Relaxed surfaces of Ca2ZnSn3 (P63/mmc)

Miller indices refer to the conventional cell with roughly a = 4.6 Å, c = 17.8 Å. A slab's termination, or an adsorbate's site, needn't be the most stable one. Unless it was free, the lattice is the bulk crystal's, which may come from another functional.

A (0001) slab (8 Ca, 12 Sn and 4 Zn atoms), relaxed in r2SCAN with the first 12 atoms held:
24
Lattice="4.5303 0 0 0 7.8467 0 0 0 33.6542" pbc="T T F"
Ca 0 0 12.639
Ca 2.265 3.923 12.639
Zn 2.265 1.308 14.733
Sn 0 2.616 14.733
Zn 0 5.231 14.733
Sn 2.265 6.539 14.733
Ca 0 0 16.827
Ca 2.265 3.923 16.827
Sn 2.265 1.308 18.76
Sn 0 5.231 18.76
Sn 0 2.616 20.023
Sn 2.265 6.539 20.023
Ca 0 0.066 8.087
Sn 0 2.738 9.341
Sn 2.265 6.448 9.44
Sn 2.265 1.326 10.685
Sn 0 5.225 10.709
Ca 2.265 3.93 21.904
Ca 0 7.833 22.002
Zn 0 2.592 23.739
Zn 2.265 6.568 23.96
Sn 2.265 1.292 24.056
Sn 0 5.259 24.168
Ca 2.265 3.846 25.696

A (0001) slab (4 Ca, 6 Sn and 2 Zn atoms), relaxed in r2SCAN with the first 5 atoms held:
12
Lattice="4.5303 0 0 -2.2652 3.9234 0 0 0 31.7214" pbc="T T F"
Zn 2.265 1.308 12.8
Sn 0 2.616 12.8
Ca 0 0 14.894
Sn 2.265 1.308 16.827
Sn 0 2.616 18.09
Sn 0 2.616 7.638
Sn 2.265 1.308 8.79
Ca 0 0 10.697
Ca 0 0 20.066
Sn 2.265 1.308 22.111
Zn 0 2.616 22.587
Ca 0 0 24.088

A (1 1 -2 10) slab (32 Ca, 48 Sn and 16 Zn atoms), relaxed in r2SCAN with the first 36 atoms held:
96
Lattice="7.8467 0 0 0 29.3313 0 0 0 26.5324" pbc="T T F"
Ca 3.923 2.3 11.827
Sn 6.539 13.989 11.774
Ca 0 16.966 11.827
Sn 5.231 28.655 11.774
Sn 2.616 5.38 12.005
Zn 5.231 5.38 12.005
Sn 1.308 20.046 12.005
Zn 6.539 20.046 12.005
Ca 3.923 8.46 12.183
Sn 5.231 11.437 12.237
Ca 0 23.125 12.183
Sn 6.539 26.103 12.237
Sn 2.616 12.24 13.213
Sn 1.308 26.905 13.213
Ca 0 0.551 13.266
Ca 3.923 15.217 13.266
Zn 1.308 3.631 13.444
Sn 6.539 3.631 13.444
Zn 2.616 18.296 13.444
Sn 5.231 18.296 13.444
Ca 0 6.71 13.622
Ca 3.923 21.376 13.622
Sn 1.308 9.688 13.676
Sn 2.616 24.353 13.676
Sn 6.539 10.49 14.652
Ca 0 13.468 14.705
Sn 5.231 25.156 14.652
Ca 3.923 28.133 14.705
Sn 2.616 1.882 14.883
Zn 5.231 1.882 14.883
Sn 1.308 16.547 14.883
Zn 6.539 16.547 14.883
Ca 3.923 4.961 15.061
Sn 5.231 7.938 15.115
Ca 0 19.627 15.061
Sn 6.539 22.604 15.115
Sn 6.565 10.938 7.58
Ca 0.07 8.126 7.69
Zn 2.972 24.647 7.74
Sn 5.223 25.795 7.705
Sn 2.602 2.606 8.208
Ca 7.702 14.083 8.161
Ca 4.014 28.834 8.19
Sn 1.308 17.25 8.258
Zn 1.171 11.008 8.449
Sn 6.395 17.503 8.701
Sn 5.373 2.849 8.765
Sn 2.747 8.904 9.003
Ca 7.804 20.369 9.041
Sn 1.112 23.44 9.012
Ca 3.91 5.648 9.069
Zn 6.311 23.733 9.071
Zn 5.355 9.133 9.21
Ca 4.144 12.05 9.292
Ca 7.779 26.547 9.329
Sn 6.668 0.384 9.431
Sn 5.109 15.099 9.439
Sn 1.413 1.054 10.34
Ca 0.085 3.989 10.306
Sn 2.476 15.625 10.328
Ca 3.828 18.684 10.288
Sn 6.569 7.059 10.416
Zn 2.565 21.847 10.532
Sn 5.189 21.757 10.483
Zn 1.364 7.234 10.601
Sn 1.317 13.021 10.743
Ca 3.857 24.816 10.74
Sn 2.619 27.826 10.826
Ca 7.753 10.119 10.954
Sn 2.646 8.752 16.053
Sn 1.227 23.376 16.098
Ca 0.084 26.43 16.149
Ca 3.862 11.848 16.197
Zn 2.509 14.745 16.349
Zn 1.416 29.326 16.283
Sn 6.632 0.171 16.433
Sn 5.141 14.839 16.419
Sn 1.319 6.189 16.535
Ca 0.079 3.176 16.615
Ca 3.913 17.932 16.577
Sn 2.693 20.97 16.597
Ca 0.168 10.153 17.39
Ca 3.726 24.658 17.397
Zn 6.732 13.119 17.514
Zn 4.985 27.821 17.495
Sn 6.651 7.057 17.6
Sn 5.315 21.742 17.649
Ca 3.914 1.55 17.841
Ca 7.813 16.204 17.874
Sn 1.399 13.018 18.029
Sn 2.498 27.646 18.036
Sn 5.357 4.459 18.075
Sn 1.354 19.081 18.249
Sn 6.43 19.144 18.175
Sn 2.543 4.535 18.644
Ca 3.785 7.377 18.597
